Relaxed structures: Rh(111) on YF3(010) (β-YF3 structure)

The metal film is strained to fit the substrate, and the learned potential PET-MAD placed it. DFT then relaxed the substrate's upper half and the film's two nearest planes, with the rest of the film rigid.

The strained film alone (40 Rh atoms), relaxed in r2SCAN+rVV10:
40
Lattice="4.3468 0 0 0 12.7287 0 0 0 33.3964" pbc="T T F"
Rh 0.97 2.134 20.71
Rh 0.975 4.682 20.715
Rh 0.98 7.226 20.715
Rh 0.98 9.773 20.714
Rh 0.976 12.316 20.713
Rh 3.147 0.861 21.24
Rh 3.146 3.407 21.239
Rh 3.153 5.952 21.245
Rh 3.155 8.498 21.239
Rh 3.154 11.045 21.244
Rh 0.865 0.861 23.102
Rh 0.865 3.406 23.096
Rh 0.862 5.953 23.124
Rh 0.862 8.498 23.099
Rh 0.862 11.044 23.12
Rh 3.026 2.134 23.533
Rh 3.024 4.679 23.535
Rh 3.023 7.226 23.535
Rh 3.023 9.771 23.534
Rh 3.024 12.317 23.536
Rh 2.337 0.861 25.686
Rh 0.164 2.134 25.686
Rh 2.337 3.407 25.686
Rh 0.164 4.68 25.686
Rh 2.337 5.953 25.686
Rh 0.164 7.225 25.686
Rh 2.337 8.498 25.686
Rh 0.164 9.771 25.686
Rh 2.337 11.044 25.686
Rh 0.164 12.317 25.686
Rh 3.786 0.861 27.873
Rh 1.613 2.134 27.873
Rh 3.786 3.407 27.873
Rh 1.613 4.68 27.873
Rh 3.786 5.953 27.873
Rh 1.613 7.226 27.873
Rh 3.786 8.498 27.873
Rh 1.613 9.771 27.873
Rh 3.786 11.044 27.873
Rh 1.613 12.317 27.873

The substrate's slab alone (48 F and 16 Y atoms), relaxed in r2SCAN+rVV10:
64
Lattice="4.3468 0 0 0 12.7287 0 0 0 33.3964" pbc="T T F"
F 3.74 1.011 5.5
F 2.777 4.194 5.5
F 3.74 7.376 5.5
F 2.777 10.558 5.5
F 1.718 0.136 6.714
F 0.452 3.318 6.714
F 1.718 6.5 6.714
F 0.452 9.683 6.714
Y 2.52 2.38 6.757
Y 3.997 5.563 6.757
Y 2.52 8.745 6.757
Y 3.997 11.927 6.757
F 3.788 1.054 8.074
F 2.729 4.236 8.074
F 3.788 7.418 8.074
F 2.729 10.6 8.074
F 1.644 2.139 8.891
F 0.527 5.321 8.892
F 1.644 8.503 8.891
F 0.527 11.685 8.892
Y 0.281 0.831 10.19
F 3.969 3.042 10.198
Y 1.89 4.013 10.191
F 2.55 6.225 10.197
Y 0.281 7.196 10.19
F 3.969 9.407 10.198
Y 1.89 10.378 10.191
F 2.55 12.589 10.197
F 1.66 2.126 11.468
F 0.514 5.308 11.468
F 1.66 8.49 11.468
F 0.514 11.672 11.468
F 3.833 1.056 12.332
F 2.687 4.239 12.332
F 3.833 7.421 12.332
F 2.687 10.603 12.332
F 1.796 0.137 13.6
Y 2.455 2.349 13.607
F 0.376 3.32 13.6
Y 4.064 5.531 13.607
F 1.796 6.502 13.6
Y 2.455 8.713 13.607
F 0.376 9.684 13.6
Y 4.064 11.895 13.607
F 3.817 1.04 14.906
F 2.7 4.222 14.906
F 3.817 7.404 14.906
F 2.7 10.586 14.906
F 1.614 2.123 15.72
F 0.556 5.306 15.72
F 1.614 8.488 15.72
F 0.556 11.67 15.72
Y 0.347 0.795 17.037
Y 1.823 3.978 17.036
Y 0.347 7.16 17.037
Y 1.823 10.342 17.036
F 3.891 3.04 17.08
F 2.625 6.222 17.08
F 3.891 9.405 17.08
F 2.625 12.587 17.08
F 1.566 2.165 18.293
F 0.604 5.347 18.293
F 1.566 8.529 18.293
F 0.604 11.711 18.293

The strained film alone (40 Rh atoms), relaxed in r2SCAN+rVV10:
40
Lattice="4.3468 0 0 0 12.7287 0 0 0 33.3964" pbc="T T F"
Rh 3.015 0.531 20.439
Rh 0.841 1.804 20.439
Rh 3.015 3.077 20.439
Rh 0.841 4.35 20.439
Rh 3.015 5.623 20.439
Rh 0.841 6.896 20.439
Rh 3.015 8.169 20.439
Rh 0.841 9.442 20.439
Rh 3.015 10.714 20.439
Rh 0.841 11.987 20.439
Rh 0.124 0.527 22.695
Rh 2.298 1.8 22.695
Rh 0.124 3.073 22.695
Rh 2.298 4.346 22.695
Rh 0.124 5.619 22.695
Rh 2.298 6.892 22.695
Rh 0.124 8.165 22.695
Rh 2.298 9.437 22.695
Rh 0.124 10.71 22.695
Rh 2.298 11.983 22.695
Rh 1.579 0.528 24.937
Rh 3.752 1.801 24.937
Rh 1.579 3.073 24.937
Rh 3.752 4.346 24.937
Rh 1.579 5.619 24.937
Rh 3.752 6.892 24.937
Rh 1.579 8.165 24.937
Rh 3.752 9.438 24.937
Rh 1.579 10.711 24.937
Rh 3.752 11.984 24.937
Rh 3.028 0.528 27.124
Rh 0.854 1.801 27.124
Rh 3.028 3.074 27.124
Rh 0.854 4.346 27.124
Rh 3.028 5.619 27.124
Rh 0.854 6.892 27.124
Rh 3.028 8.165 27.124
Rh 0.854 9.438 27.124
Rh 3.028 10.711 27.124
Rh 0.854 11.984 27.124
